Relaxed crystal structures

LiLu2Te3 (Immm), relaxed in r2SCAN+rVV10:
{"group": "Immm", "cell": {"a": 4.213, "b": 5.99, "c": 12.722}, "sites": [["Li", "2a", 0, 0, 0], ["Lu", "4i", 0, 0, 0.3326], ["Te", "2d", 0.5, 0, 0.5], ["Te", "4j", 0.5, 0, 0.1626]]}

LiTe3 (I4/mmm), relaxed in r2SCAN+rVV10:
{"group": "I4/mmm", "cell": {"a": 4.374, "c": 12.193}, "sites": [["Li", "2a", 0, 0, 0], ["Te", "2b", 0, 0, 0.5], ["Te", "4e", 0, 0, 0.2546]]}

LiTe7 (Pm-3m), relaxed in r2SCAN+rVV10:
{"group": "Pm-3m", "cell": {"a": 6.236}, "sites": [["Li", "1a", 0, 0, 0], ["Te", "1b", 0.5, 0.5, 0.5], ["Te", "3c", 0, 0.5, 0.5], ["Te", "3d", 0.5, 0, 0]]}

LiTe2 (I4/mmm), relaxed in r2SCAN+rVV10:
{"group": "I4/mmm", "cell": {"a": 4.432, "c": 8.628}, "sites": [["Li", "2a", 0, 0, 0], ["Te", "4d", 0, 0.5, 0.25]]}

LiLuTe6 (Pm-3m), relaxed in r2SCAN+rVV10:
{"group": "Pm-3m", "cell": {"a": 6.217}, "sites": [["Li", "1a", 0, 0, 0], ["Lu", "1b", 0.5, 0.5, 0.5], ["Te", "3c", 0, 0.5, 0.5], ["Te", "3d", 0.5, 0, 0]]}
